Relaxed crystal structures

Pa5Zn (C2/m), relaxed in r2SCAN:
{"group": "C2/m", "cell": {"a": 9.974, "b": 4.574, "c": 6.372, "beta": 108.39}, "sites": [["Pa", "2a", 0, 0, 0], ["Pa", "4i", 0.3352, 0, 0.6494], ["Pa", "4i", 0.3392, 0, 0.1804], ["Zn", "2c", 0, 0, 0.5]]}

VNi5 (C2/m), relaxed in r2SCAN:
{"group": "C2/m", "cell": {"a": 7.902, "b": 3.453, "c": 4.983, "beta": 109.13}, "sites": [["V", "2a", 0, 0, 0], ["Ni", "2c", 0, 0, 0.5], ["Ni", "4i", 0.3352, 0, 0.1695], ["Ni", "4i", 0.3356, 0, 0.6694]]}

Co5Ir (C2/m), relaxed in r2SCAN:
{"group": "C2/m", "cell": {"a": 8.022, "b": 3.598, "c": 5.095, "beta": 108.16}, "sites": [["Co", "2a", 0, 0, 0], ["Co", "4i", 0.3308, 0, 0.159], ["Co", "4i", 0.3339, 0, 0.6748], ["Ir", "2c", 0, 0, 0.5]]}

Co5Pt (C2/m), relaxed in r2SCAN:
{"group": "C2/m", "cell": {"a": 8.074, "b": 3.571, "c": 5.143, "beta": 108.27}, "sites": [["Co", "2a", 0, 0, 0], ["Co", "4i", 0.3283, 0, 0.1551], ["Co", "4i", 0.3345, 0, 0.6816], ["Pt", "2c", 0, 0, 0.5]]}
